Relaxed structures from a DFT study of CHC adsorbed on N-terminated ε-TaN(10-11)

They can include metastable forms and reference structures, such as a clean host or a free molecule. Learned potentials proposed many of the starting structures, and made any amorphous part.

A slab (C2HN48Ta48), relaxed in rev-vdW-DF2 with the first 56 atoms held:
99
Lattice="10.7408 0 0 0 10.4199 0 0 0 25" pbc="T T F"
N 3.712 1.023 6
N 9.083 3.628 6
N 3.712 6.233 6
N 9.083 8.838 6
Ta 5.541 0 6.553
Ta 0.17 2.605 6.553
Ta 5.541 5.21 6.553
Ta 0.17 7.815 6.553
Ta 2.224 0 6.961
N 7.594 0.559 6.961
Ta 7.594 2.605 6.961
N 2.224 3.164 6.961
Ta 2.224 5.21 6.961
N 7.594 5.769 6.961
Ta 7.594 7.815 6.961
N 2.224 8.374 6.961
Ta 9.648 0 7.369
Ta 4.277 2.605 7.369
Ta 9.648 5.21 7.369
Ta 4.277 7.815 7.369
N 0.735 1.023 7.922
N 6.106 3.628 7.922
N 0.735 6.233 7.922
N 6.106 8.838 7.922
N 5.292 1.023 8.447
N 10.662 3.628 8.447
N 5.292 6.233 8.447
N 10.662 8.838 8.447
Ta 7.12 0 9
Ta 1.75 2.605 9
Ta 7.12 5.21 9
Ta 1.75 7.815 9
Ta 3.803 0 9.408
N 9.174 0.559 9.408
Ta 9.174 2.605 9.408
N 3.803 3.164 9.408
Ta 3.803 5.21 9.408
N 9.174 5.769 9.408
Ta 9.174 7.815 9.408
N 3.803 8.374 9.408
Ta 0.486 0 9.816
Ta 5.857 2.605 9.816
Ta 0.486 5.21 9.816
Ta 5.857 7.815 9.816
N 2.315 1.023 10.369
N 7.685 3.628 10.369
N 2.315 6.233 10.369
N 7.685 8.838 10.369
N 6.872 1.023 10.894
N 1.501 3.628 10.894
N 6.872 6.233 10.894
N 1.501 8.838 10.894
Ta 8.7 0 11.447
Ta 3.33 2.605 11.447
Ta 8.7 5.21 11.447
Ta 3.33 7.815 11.447
N 0.01 0.544 11.847
Ta 0.029 2.582 11.842
Ta 5.387 5.199 11.842
Ta 5.387 10.415 11.85
N 5.383 3.157 11.852
N 0.007 5.76 11.876
Ta 0.013 7.805 11.865
N 5.382 8.374 11.857
Ta 7.444 2.592 12.27
Ta 2.061 5.215 12.277
Ta 7.433 7.831 12.268
Ta 2.067 10.409 12.255
N 3.893 1.023 12.793
N 9.302 3.626 12.814
N 3.917 6.231 12.799
N 9.255 8.85 12.792
N 3.05 3.622 13.328
N 8.411 6.217 13.302
N 3.049 8.813 13.323
N 8.438 1.009 13.384
Ta 4.958 2.633 13.924
Ta 4.994 7.837 13.943
Ta 10.352 10.393 13.918
Ta 10.351 5.215 13.991
Ta 1.536 2.547 14.224
Ta 6.848 0.027 14.259
N 1.627 0.517 14.319
N 6.936 3.147 14.287
N 1.641 5.83 14.329
Ta 1.496 7.834 14.268
N 6.978 8.444 14.308
Ta 6.932 5.205 14.358
Ta 3.718 0.023 14.592
Ta 3.751 5.26 14.607
Ta 9.042 7.777 14.633
Ta 9.032 2.784 14.672
N 0.167 3.535 15.119
N 5.344 0.986 15.161
N 5.368 6.202 15.181
N 10.724 8.769 15.152
C 8.678 4.634 15.606
C 8.929 5.971 15.879
H 9.154 6.27 16.925

A slab (C2HN48Ta48), relaxed in rev-vdW-DF2 with the first 56 atoms held:
99
Lattice="10.7408 0 0 0 10.4199 0 0 0 25" pbc="T T F"
N 3.712 1.023 6
N 9.083 3.628 6
N 3.712 6.233 6
N 9.083 8.838 6
Ta 5.541 0 6.553
Ta 0.17 2.605 6.553
Ta 5.541 5.21 6.553
Ta 0.17 7.815 6.553
Ta 2.224 0 6.961
N 7.594 0.559 6.961
Ta 7.594 2.605 6.961
N 2.224 3.164 6.961
Ta 2.224 5.21 6.961
N 7.594 5.769 6.961
Ta 7.594 7.815 6.961
N 2.224 8.374 6.961
Ta 9.648 0 7.369
Ta 4.277 2.605 7.369
Ta 9.648 5.21 7.369
Ta 4.277 7.815 7.369
N 0.735 1.023 7.922
N 6.106 3.628 7.922
N 0.735 6.233 7.922
N 6.106 8.838 7.922
N 5.292 1.023 8.447
N 10.662 3.628 8.447
N 5.292 6.233 8.447
N 10.662 8.838 8.447
Ta 7.12 0 9
Ta 1.75 2.605 9
Ta 7.12 5.21 9
Ta 1.75 7.815 9
Ta 3.803 0 9.408
N 9.174 0.559 9.408
Ta 9.174 2.605 9.408
N 3.803 3.164 9.408
Ta 3.803 5.21 9.408
N 9.174 5.769 9.408
Ta 9.174 7.815 9.408
N 3.803 8.374 9.408
Ta 0.486 0 9.816
Ta 5.857 2.605 9.816
Ta 0.486 5.21 9.816
Ta 5.857 7.815 9.816
N 2.315 1.023 10.369
N 7.685 3.628 10.369
N 2.315 6.233 10.369
N 7.685 8.838 10.369
N 6.872 1.023 10.894
N 1.501 3.628 10.894
N 6.872 6.233 10.894
N 1.501 8.838 10.894
Ta 8.7 0 11.447
Ta 3.33 2.605 11.447
Ta 8.7 5.21 11.447
Ta 3.33 7.815 11.447
Ta 0.015 7.81 11.844
Ta 5.395 10.4 11.85
N 0.013 0.559 11.86
Ta 0.018 2.599 11.859
N 5.376 3.155 11.866
Ta 5.379 5.199 11.862
N 0.013 5.769 11.856
N 5.383 8.359 11.855
Ta 7.417 2.603 12.278
Ta 2.07 5.225 12.261
Ta 7.438 7.806 12.259
Ta 2.07 10.418 12.273
N 3.919 1.011 12.814
N 9.272 3.626 12.802
N 3.884 6.252 12.787
N 9.272 8.839 12.795
N 8.421 1.004 13.332
N 3.034 3.613 13.289
N 8.415 6.209 13.325
N 3.051 8.816 13.329
Ta 10.354 0.036 13.936
Ta 10.353 5.232 13.94
Ta 4.981 7.786 13.92
Ta 4.918 2.571 13.989
N 1.649 0.598 14.342
Ta 1.532 2.612 14.345
N 6.98 3.187 14.337
Ta 6.867 5.202 14.26
N 1.602 5.842 14.283
Ta 1.477 7.831 14.263
N 7.003 8.362 14.313
Ta 6.891 10.375 14.25
Ta 9.104 2.643 14.604
Ta 9.095 7.843 14.591
Ta 3.736 10.379 14.613
Ta 3.674 5.155 14.678
N 5.41 0.868 15.143
N 5.367 6.14 15.141
N 10.723 3.603 15.173
N 10.727 8.803 15.158
C 3.682 3.11 15.681
C 2.869 3.96 16.306
H 2.091 3.874 17.067

A slab (C2HN48Ta48), relaxed in rev-vdW-DF2 with the first 56 atoms held:
99
Lattice="10.7408 0 0 0 10.4199 0 0 0 25" pbc="T T F"
N 3.712 1.023 6
N 9.083 3.628 6
N 3.712 6.233 6
N 9.083 8.838 6
Ta 5.541 0 6.553
Ta 0.17 2.605 6.553
Ta 5.541 5.21 6.553
Ta 0.17 7.815 6.553
Ta 2.224 0 6.961
N 7.594 0.559 6.961
Ta 7.594 2.605 6.961
N 2.224 3.164 6.961
Ta 2.224 5.21 6.961
N 7.594 5.769 6.961
Ta 7.594 7.815 6.961
N 2.224 8.374 6.961
Ta 9.648 0 7.369
Ta 4.277 2.605 7.369
Ta 9.648 5.21 7.369
Ta 4.277 7.815 7.369
N 0.735 1.023 7.922
N 6.106 3.628 7.922
N 0.735 6.233 7.922
N 6.106 8.838 7.922
N 5.292 1.023 8.447
N 10.662 3.628 8.447
N 5.292 6.233 8.447
N 10.662 8.838 8.447
Ta 7.12 0 9
Ta 1.75 2.605 9
Ta 7.12 5.21 9
Ta 1.75 7.815 9
Ta 3.803 0 9.408
N 9.174 0.559 9.408
Ta 9.174 2.605 9.408
N 3.803 3.164 9.408
Ta 3.803 5.21 9.408
N 9.174 5.769 9.408
Ta 9.174 7.815 9.408
N 3.803 8.374 9.408
Ta 0.486 0 9.816
Ta 5.857 2.605 9.816
Ta 0.486 5.21 9.816
Ta 5.857 7.815 9.816
N 2.315 1.023 10.369
N 7.685 3.628 10.369
N 2.315 6.233 10.369
N 7.685 8.838 10.369
N 6.872 1.023 10.894
N 1.501 3.628 10.894
N 6.872 6.233 10.894
N 1.501 8.838 10.894
Ta 8.7 0 11.447
Ta 3.33 2.605 11.447
Ta 8.7 5.21 11.447
Ta 3.33 7.815 11.447
Ta 0.021 2.584 11.844
Ta 5.377 5.207 11.835
Ta 5.386 10.411 11.849
N 0.01 0.544 11.854
N 5.379 3.167 11.858
N 0.007 5.761 11.859
Ta 0.014 7.804 11.857
N 5.385 8.372 11.856
Ta 7.432 2.603 12.267
Ta 2.058 5.208 12.278
Ta 7.442 7.828 12.275
Ta 2.067 10.415 12.259
N 3.899 1.025 12.793
N 9.281 3.607 12.802
N 3.91 6.23 12.799
N 9.259 8.841 12.801
N 8.419 1 13.342
N 3.039 3.605 13.336
N 8.421 6.216 13.287
N 3.039 8.814 13.337
Ta 4.975 2.638 13.93
Ta 4.995 7.817 13.946
Ta 10.349 10.399 13.928
Ta 10.316 5.192 13.958
Ta 6.845 0.013 14.256
N 1.628 0.575 14.309
Ta 1.491 2.588 14.256
N 7.01 3.158 14.332
N 1.635 5.805 14.33
Ta 1.484 7.818 14.264
N 6.971 8.428 14.313
Ta 6.982 5.214 14.438
Ta 3.712 0.04 14.591
Ta 9.05 2.636 14.611
Ta 3.755 5.251 14.608
Ta 9.021 7.746 14.679
N 0.01 8.793 15.125
N 5.352 0.977 15.161
N 0.014 3.529 15.151
N 5.356 6.209 15.197
C 8.543 5.569 15.752
C 9.726 6.205 15.995
H 10.521 6.041 16.729

A slab (C2HN48Ta48), relaxed in rev-vdW-DF2 with the first 56 atoms held:
99
Lattice="10.7408 0 0 0 10.4199 0 0 0 25" pbc="T T F"
N 3.712 1.023 6
N 9.083 3.628 6
N 3.712 6.233 6
N 9.083 8.838 6
Ta 5.541 0 6.553
Ta 0.17 2.605 6.553
Ta 5.541 5.21 6.553
Ta 0.17 7.815 6.553
Ta 2.224 0 6.961
N 7.594 0.559 6.961
Ta 7.594 2.605 6.961
N 2.224 3.164 6.961
Ta 2.224 5.21 6.961
N 7.594 5.769 6.961
Ta 7.594 7.815 6.961
N 2.224 8.374 6.961
Ta 9.648 0 7.369
Ta 4.277 2.605 7.369
Ta 9.648 5.21 7.369
Ta 4.277 7.815 7.369
N 0.735 1.023 7.922
N 6.106 3.628 7.922
N 0.735 6.233 7.922
N 6.106 8.838 7.922
N 5.292 1.023 8.447
N 10.662 3.628 8.447
N 5.292 6.233 8.447
N 10.662 8.838 8.447
Ta 7.12 0 9
Ta 1.75 2.605 9
Ta 7.12 5.21 9
Ta 1.75 7.815 9
Ta 3.803 0 9.408
N 9.174 0.559 9.408
Ta 9.174 2.605 9.408
N 3.803 3.164 9.408
Ta 3.803 5.21 9.408
N 9.174 5.769 9.408
Ta 9.174 7.815 9.408
N 3.803 8.374 9.408
Ta 0.486 0 9.816
Ta 5.857 2.605 9.816
Ta 0.486 5.21 9.816
Ta 5.857 7.815 9.816
N 2.315 1.023 10.369
N 7.685 3.628 10.369
N 2.315 6.233 10.369
N 7.685 8.838 10.369
N 6.872 1.023 10.894
N 1.501 3.628 10.894
N 6.872 6.233 10.894
N 1.501 8.838 10.894
Ta 8.7 0 11.447
Ta 3.33 2.605 11.447
Ta 8.7 5.21 11.447
Ta 3.33 7.815 11.447
Ta 5.398 5.186 11.844
Ta 0.011 7.808 11.838
N 0.014 0.561 11.854
Ta 0.016 2.601 11.851
N 5.383 3.146 11.852
N 0.01 5.767 11.858
N 5.371 8.36 11.886
Ta 5.379 10.408 11.863
Ta 2.072 0.019 12.275
Ta 7.44 2.594 12.254
Ta 2.066 5.205 12.27
Ta 7.424 7.819 12.281
N 3.888 1.042 12.787
N 9.265 3.631 12.794
N 3.927 6.228 12.811
N 9.284 8.836 12.799
N 8.416 0.995 13.331
N 3.066 3.614 13.349
N 8.42 6.224 13.329
N 3.032 8.813 13.283
Ta 10.375 0.017 13.941
Ta 4.991 2.582 13.92
Ta 10.343 5.24 13.931
Ta 4.94 7.808 14.006
Ta 6.903 5.169 14.234
Ta 6.854 0.007 14.267
N 1.613 0.637 14.316
Ta 1.472 2.638 14.259
N 7.002 3.148 14.307
N 1.614 5.723 14.324
N 6.989 8.414 14.336
Ta 1.6 7.807 14.413
Ta 9.083 2.633 14.589
Ta 3.7 5.258 14.616
Ta 9.13 7.864 14.602
Ta 3.661 10.352 14.685
N 5.373 0.959 15.142
N 5.469 6.116 15.129
N 10.71 3.587 15.167
N 0.01 8.806 15.178
C 3.205 7.355 15.803
C 3.487 8.698 15.856
H 3.44 6.602 16.599
